Relaxed structures from a DFT study of B substituting for Si at the Σ9 (221)[1-10] symmetric tilt grain boundary in fluorite CoSi2

They can include metastable forms and reference structures, such as a clean host or a free molecule. Learned potentials proposed many of the starting structures, and made any amorphous part.

A slab (BCo84Si167), relaxed in r2SCAN with the first 42 atoms held:
252
Lattice="11.276 0 0 0 11.276 0 0 0 37.57" pbc="T T F"
Si 0.838 6.887 16.794
Si 4.597 6.887 16.794
Si 8.356 6.887 16.794
Si 2.748 1.218 16.913
Si 6.507 1.218 16.913
Si 10.266 1.218 16.913
Co 0.875 2.453 17.428
Co 4.633 2.453 17.428
Co 8.392 2.453 17.428
Si 2.754 3.601 17.701
Si 6.513 3.601 17.701
Si 10.271 3.601 17.701
Si 0.875 9.292 17.97
Si 4.634 9.292 17.97
Si 8.392 9.292 17.97
Co 2.731 10.625 18.199
Co 6.49 10.625 18.199
Co 10.249 10.625 18.199
Si 0.838 0.519 18.541
Si 4.596 0.519 18.541
Si 8.355 0.519 18.541
Si 1.045 6.157 19.025
Si 4.804 6.157 19.025
Si 8.562 6.157 19.025
Co 2.91 4.987 19.367
Co 6.669 4.987 19.367
Co 10.427 4.987 19.367
Si 1.008 3.654 19.596
Si 4.766 3.654 19.596
Si 8.525 3.654 19.596
Si 2.888 9.239 19.865
Si 6.646 9.239 19.865
Si 10.405 9.239 19.865
Co 1.008 8.091 20.138
Co 4.767 8.091 20.138
Co 8.525 8.091 20.138
Si 2.893 6.856 20.653
Si 6.652 6.856 20.653
Si 10.41 6.856 20.653
Si 1.044 1.249 20.772
Si 4.803 1.249 20.772
Si 8.562 1.249 20.772
Si 2.747 5.025 6.491
Si 6.506 5.025 6.491
Si 10.264 5.025 6.491
Co 0.867 6.329 6.803
Co 4.626 6.329 6.803
Co 8.384 6.329 6.803
Si 2.747 7.516 7.316
Si 6.505 7.516 7.316
Si 10.264 7.516 7.316
Si 0.867 1.933 7.374
Si 4.625 1.933 7.374
Si 8.384 1.933 7.373
Co 2.745 3.151 7.702
Co 6.504 3.151 7.701
Co 10.263 3.151 7.702
Si 0.866 4.426 8.098
Si 4.625 4.426 8.098
Si 8.383 4.426 8.098
Si 2.745 10.047 8.156
Si 6.504 10.046 8.156
Si 10.263 10.047 8.156
Co 0.866 11.249 8.527
Co 4.624 11.249 8.527
Co 8.383 11.249 8.527
Si 2.745 1.252 8.993
Si 6.504 1.252 8.993
Si 10.262 1.252 8.993
Si 0.868 6.909 9.007
Si 4.627 6.909 9.007
Si 8.385 6.909 9.007
Co 2.747 8.149 9.487
Co 6.506 8.149 9.487
Co 10.264 8.149 9.487
Si 2.745 3.779 9.895
Si 6.504 3.779 9.894
Si 10.262 3.779 9.894
Si 0.866 9.399 9.898
Si 4.625 9.399 9.898
Si 8.383 9.399 9.897
Co 0.865 5.032 10.329
Co 4.624 5.032 10.329
Co 8.382 5.032 10.329
Si 0.863 0.621 10.741
Si 4.622 0.621 10.741
Si 8.38 0.621 10.741
Si 2.743 6.265 10.803
Si 6.502 6.265 10.803
Si 10.26 6.265 10.803
Co 2.741 1.881 11.199
Co 6.5 1.881 11.198
Co 10.259 1.881 11.198
Si 0.861 3.138 11.652
Si 4.62 3.138 11.652
Si 8.378 3.138 11.652
Si 2.74 8.771 11.698
Si 6.499 8.771 11.698
Si 10.257 8.771 11.698
Co 0.861 10.029 12.105
Co 4.62 10.029 12.105
Co 8.379 10.029 12.105
Si 2.74 0.002 12.517
Si 6.499 0.002 12.517
Si 10.258 0.002 12.517
Si 0.86 5.642 12.554
Si 4.618 5.642 12.554
Si 8.377 5.642 12.553
Co 2.738 6.887 13.026
Co 6.497 6.887 13.026
Co 10.255 6.887 13.026
Si 2.738 2.52 13.411
Si 6.496 2.52 13.41
Si 10.255 2.52 13.41
Si 0.857 8.156 13.439
Si 4.615 8.156 13.44
Si 8.374 8.156 13.439
Co 0.856 3.773 13.886
Co 4.615 3.773 13.886
Co 8.373 3.773 13.886
Si 0.859 10.638 14.316
Si 4.617 10.638 14.316
Si 8.376 10.638 14.316
Si 2.734 5.018 14.365
Si 6.492 5.018 14.365
Si 10.251 5.018 14.365
Co 2.738 0.627 14.717
Co 6.497 0.627 14.717
Co 10.255 0.627 14.717
Si 0.858 1.861 15.167
Si 4.617 1.861 15.167
Si 8.375 1.861 15.167
Si 2.726 7.503 15.214
Si 6.485 7.504 15.215
Si 10.244 7.504 15.214
Co 0.851 8.763 15.686
Co 4.61 8.763 15.687
Co 8.369 8.763 15.686
Si 2.732 10.016 16.049
Si 6.491 10.016 16.049
Si 10.249 10.016 16.049
Si 0.854 4.34 16.06
Si 4.613 4.34 16.06
Si 8.372 4.34 16.06
Co 2.722 5.63 16.668
Co 6.48 5.63 16.669
Co 10.239 5.63 16.669
Co 2.921 11.266 20.911
Co 6.681 11.266 20.896
Co 10.438 11.266 20.896
Si 2.91 4.378 21.517
Si 6.666 4.377 21.516
Si 10.429 4.377 21.516
Si 1.032 9.977 21.509
Si 4.789 9.977 21.509
Si 8.548 9.976 21.506
Co 1.035 3.123 21.88
Co 4.79 3.123 21.879
Co 8.55 3.126 21.877
Si 6.676 1.864 22.345
Si 10.436 1.864 22.345
Si 2.918 1.863 22.368
Si 1.027 7.502 22.398
Si 4.786 7.501 22.399
Si 8.545 7.497 22.397
Co 6.666 6.266 22.848
Co 10.425 6.266 22.848
Co 2.907 6.267 22.855
Si 1.03 4.999 23.246
Si 4.788 4.999 23.245
Si 8.547 5 23.243
Si 6.672 10.649 23.197
Si 10.431 10.65 23.197
Si 2.914 10.664 23.217
Co 1.036 9.41 23.685
Co 4.794 9.41 23.685
Co 8.553 9.404 23.681
Si 1.034 2.512 24.122
Si 4.799 2.512 24.122
Si 8.555 2.514 24.12
Si 2.915 8.163 24.154
Si 6.672 8.155 24.158
Si 10.433 8.155 24.159
Co 6.676 1.242 24.528
Co 10.434 1.242 24.529
Co 2.917 1.261 24.579
Si 1.037 0.005 25.013
Si 4.798 0.005 25.013
Si 8.555 0 25.006
Si 6.674 5.638 25.042
Si 10.436 5.638 25.042
Si 2.917 5.635 25.054
Co 1.038 4.38 25.455
Co 4.798 4.38 25.454
Co 8.556 4.397 25.454
Si 6.686 3.128 25.846
Si 10.428 3.128 25.846
Si 2.919 3.139 25.898
Si 1.043 8.788 25.92
Si 4.794 8.788 25.921
Si 8.557 8.761 25.913
Co 2.92 7.522 26.373
Co 6.667 7.512 26.376
Co 10.45 7.512 26.377
Si 6.684 0.615 26.749
Si 10.433 0.613 26.749
Si 2.921 0.683 26.82
Si 1.044 6.256 26.8
Si 4.798 6.256 26.799
Si 8.559 6.258 26.813
Co 1.056 10.692 27.244
Co 4.789 10.692 27.244
Co 8.56 10.657 27.227
Si 8.559 3.745 27.662
Si 1.026 3.752 27.652
Si 4.816 3.754 27.652
Si 2.924 9.426 27.67
Si 6.674 9.419 27.661
Si 10.448 9.419 27.66
Co 6.681 2.494 28.039
Co 10.44 2.491 28.039
Co 2.922 2.666 28.222
Si 1.043 1.296 28.569
Si 4.805 1.296 28.569
Si 8.561 1.264 28.551
Si 2.922 6.846 28.57
Si 6.669 6.842 28.573
Si 10.454 6.841 28.574
B 2.929 4.612 28.779
Co 1.114 5.548 29.003
Co 4.733 5.551 29.001
Co 8.561 5.59 29.014
Si 6.676 4.385 29.425
Si 10.446 4.383 29.425
Si 1.047 10.046 29.465
Si 4.8 10.046 29.465
Si 8.561 10.043 29.451
Co 6.674 8.759 29.842
Co 10.449 8.759 29.841
Co 2.924 8.757 29.852
Si 6.684 1.909 30.247
Si 10.44 1.906 30.247
Si 1.036 7.542 30.166
Si 4.814 7.541 30.167
Si 8.563 7.554 30.152
Si 2.924 1.761 30.269
Co 8.561 0.68 30.744
Co 1.023 0.662 30.756
Co 4.826 0.663 30.756
Si 6.702 10.638 31.049
Si 10.423 10.639 31.049
Si 2.925 10.64 31.081

A slab (BCo84Si167), relaxed in r2SCAN with the first 42 atoms held:
252
Lattice="11.276 0 0 0 11.276 0 0 0 37.57" pbc="T T F"
Si 0.838 6.887 16.794
Si 4.597 6.887 16.794
Si 8.356 6.887 16.794
Si 2.748 1.218 16.913
Si 6.507 1.218 16.913
Si 10.266 1.218 16.913
Co 0.875 2.453 17.428
Co 4.633 2.453 17.428
Co 8.392 2.453 17.428
Si 2.754 3.601 17.701
Si 6.513 3.601 17.701
Si 10.271 3.601 17.701
Si 0.875 9.292 17.97
Si 4.634 9.292 17.97
Si 8.392 9.292 17.97
Co 2.731 10.625 18.199
Co 6.49 10.625 18.199
Co 10.249 10.625 18.199
Si 0.838 0.519 18.541
Si 4.596 0.519 18.541
Si 8.355 0.519 18.541
Si 1.045 6.157 19.025
Si 4.804 6.157 19.025
Si 8.562 6.157 19.025
Co 2.91 4.987 19.367
Co 6.669 4.987 19.367
Co 10.427 4.987 19.367
Si 1.008 3.654 19.596
Si 4.766 3.654 19.596
Si 8.525 3.654 19.596
Si 2.888 9.239 19.865
Si 6.646 9.239 19.865
Si 10.405 9.239 19.865
Co 1.008 8.091 20.138
Co 4.767 8.091 20.138
Co 8.525 8.091 20.138
Si 2.893 6.856 20.653
Si 6.652 6.856 20.653
Si 10.41 6.856 20.653
Si 1.044 1.249 20.772
Si 4.803 1.249 20.772
Si 8.562 1.249 20.772
Si 2.748 5.024 6.491
Si 6.506 5.024 6.491
Si 10.265 5.024 6.491
Co 0.867 6.328 6.803
Co 4.626 6.328 6.803
Co 8.385 6.328 6.803
Si 2.747 7.515 7.316
Si 6.506 7.515 7.316
Si 10.265 7.515 7.316
Si 0.867 1.931 7.374
Si 4.626 1.931 7.374
Si 8.385 1.931 7.374
Co 2.746 3.149 7.702
Co 6.505 3.149 7.702
Co 10.263 3.149 7.702
Si 0.867 4.425 8.098
Si 4.625 4.425 8.098
Si 8.384 4.425 8.098
Si 2.746 10.045 8.156
Si 6.505 10.045 8.156
Si 10.263 10.045 8.156
Co 0.866 11.248 8.527
Co 4.625 11.248 8.527
Co 8.383 11.248 8.527
Si 2.746 1.25 8.993
Si 6.504 1.25 8.993
Si 10.263 1.25 8.993
Si 0.868 6.908 9.007
Si 4.627 6.908 9.007
Si 8.386 6.908 9.007
Co 2.748 8.147 9.487
Co 6.506 8.147 9.487
Co 10.265 8.147 9.487
Si 2.745 3.777 9.894
Si 6.504 3.777 9.894
Si 10.263 3.777 9.894
Si 0.867 9.398 9.897
Si 4.625 9.398 9.897
Si 8.384 9.398 9.897
Co 0.865 5.031 10.329
Co 4.624 5.031 10.329
Co 8.383 5.031 10.329
Si 0.864 0.62 10.741
Si 4.622 0.62 10.741
Si 8.381 0.62 10.741
Si 2.743 6.264 10.802
Si 6.502 6.264 10.802
Si 10.261 6.264 10.802
Co 2.742 1.88 11.198
Co 6.5 1.88 11.198
Co 10.259 1.88 11.198
Si 0.861 3.137 11.652
Si 4.62 3.137 11.652
Si 8.379 3.137 11.652
Si 2.74 8.77 11.697
Si 6.499 8.77 11.697
Si 10.258 8.77 11.697
Co 0.862 10.028 12.105
Co 4.62 10.028 12.105
Co 8.379 10.028 12.105
Si 2.741 0.001 12.517
Si 6.499 0.001 12.517
Si 10.258 0.001 12.517
Si 0.86 5.641 12.553
Si 4.619 5.641 12.553
Si 8.377 5.641 12.553
Co 2.739 6.886 13.025
Co 6.497 6.886 13.025
Co 10.256 6.886 13.025
Si 2.738 2.519 13.41
Si 6.497 2.519 13.41
Si 10.255 2.519 13.41
Si 0.857 8.155 13.439
Si 4.616 8.155 13.439
Si 8.374 8.155 13.439
Co 0.857 3.772 13.886
Co 4.615 3.772 13.886
Co 8.374 3.772 13.886
Si 0.859 10.637 14.316
Si 4.618 10.637 14.316
Si 8.376 10.637 14.316
Si 2.734 5.017 14.365
Si 6.493 5.017 14.365
Si 10.251 5.017 14.365
Co 2.738 0.627 14.717
Co 6.497 0.627 14.717
Co 10.255 0.627 14.717
Si 0.858 1.861 15.167
Si 4.617 1.861 15.167
Si 8.375 1.861 15.167
Si 2.727 7.503 15.214
Si 6.485 7.503 15.214
Si 10.244 7.503 15.214
Co 0.852 8.763 15.686
Co 4.61 8.763 15.686
Co 8.369 8.763 15.686
Si 2.732 10.016 16.049
Si 6.491 10.016 16.049
Si 10.25 10.016 16.049
Si 0.854 4.339 16.06
Si 4.613 4.34 16.06
Si 8.372 4.34 16.059
Co 2.722 5.629 16.666
Co 6.481 5.629 16.667
Co 10.239 5.629 16.667
Co 2.921 11.268 20.894
Co 6.68 11.267 20.901
Co 10.439 11.266 20.902
Si 2.909 4.376 21.517
Si 6.67 4.378 21.518
Si 10.425 4.378 21.518
Si 1.032 9.977 21.506
Si 4.79 9.977 21.506
Si 8.549 9.977 21.507
Co 1.031 3.125 21.877
Co 4.793 3.125 21.877
Co 8.55 3.123 21.883
Si 2.918 1.866 22.348
Si 6.677 1.864 22.355
Si 10.435 1.864 22.356
Si 1.027 7.496 22.398
Si 4.786 7.496 22.398
Si 8.544 7.499 22.399
Co 2.907 6.263 22.848
Co 6.668 6.264 22.851
Co 10.422 6.265 22.851
Si 1.028 4.998 23.249
Si 4.789 4.998 23.249
Si 2.914 10.653 23.196
Si 6.672 10.655 23.204
Si 10.432 10.655 23.204
Si 8.547 4.996 23.259
Co 1.037 9.405 23.679
Co 4.793 9.405 23.679
Co 8.553 9.409 23.681
Si 1.036 2.518 24.122
Si 4.798 2.518 24.122
Si 8.555 2.516 24.132
Si 2.915 8.15 24.159
Si 6.675 8.155 24.158
Si 10.431 8.155 24.158
Co 2.917 1.249 24.531
Co 6.676 1.248 24.548
Co 10.435 1.248 24.548
Si 1.04 0.003 25.004
Si 4.795 0.003 25.003
Si 8.555 0.002 25.012
Si 2.917 5.64 25.049
Si 6.681 5.637 25.051
Si 10.429 5.637 25.051
Co 1.034 4.389 25.457
Co 4.802 4.389 25.457
Co 8.556 4.383 25.476
Si 2.919 3.136 25.855
Si 6.677 3.128 25.881
Si 10.437 3.128 25.881
Si 1.037 8.767 25.906
Si 4.8 8.767 25.906
Si 8.557 8.773 25.913
Co 2.919 7.517 26.382
Co 6.681 7.516 26.376
Co 10.434 7.516 26.375
Si 2.921 0.625 26.748
Si 6.679 0.626 26.771
Si 10.44 0.626 26.771
Si 1.039 6.257 26.817
Si 4.801 6.257 26.817
Si 8.559 6.252 26.833
Co 1.042 10.657 27.223
Co 4.804 10.657 27.222
Co 8.561 10.665 27.239
Si 1.045 3.774 27.665
Si 4.801 3.774 27.665
Si 8.561 3.757 27.687
Si 2.924 9.418 27.65
Si 6.682 9.416 27.669
Si 10.441 9.415 27.669
Co 2.924 2.521 28.05
Co 6.673 2.508 28.104
Co 10.452 2.509 28.105
Si 1.063 1.271 28.522
Si 4.787 1.271 28.522
Si 8.563 1.276 28.546
Si 2.923 6.907 28.587
Si 6.683 6.892 28.579
Si 10.439 6.892 28.579
Co 1.049 5.628 29.034
Co 4.797 5.628 29.034
Co 8.561 5.617 29.055
Si 2.924 4.405 29.4
Si 6.674 4.413 29.398
Si 10.45 4.414 29.398
Si 1.06 10.055 29.45
Si 4.788 10.054 29.448
Si 8.562 10.062 29.469
Co 6.677 8.796 29.872
Co 10.447 8.796 29.872
Co 2.924 8.871 29.887
Si 2.925 1.937 30.239
Si 1.055 7.566 30.184
Si 4.794 7.565 30.183
Si 8.563 7.574 30.207
Si 6.617 1.831 30.277
Si 10.509 1.83 30.276
B 2.926 10.787 30.476
Co 1.18 0.626 30.699
Co 4.669 0.626 30.698
Co 8.563 0.692 30.721
Si 6.663 10.715 31.046
Si 10.463 10.714 31.046
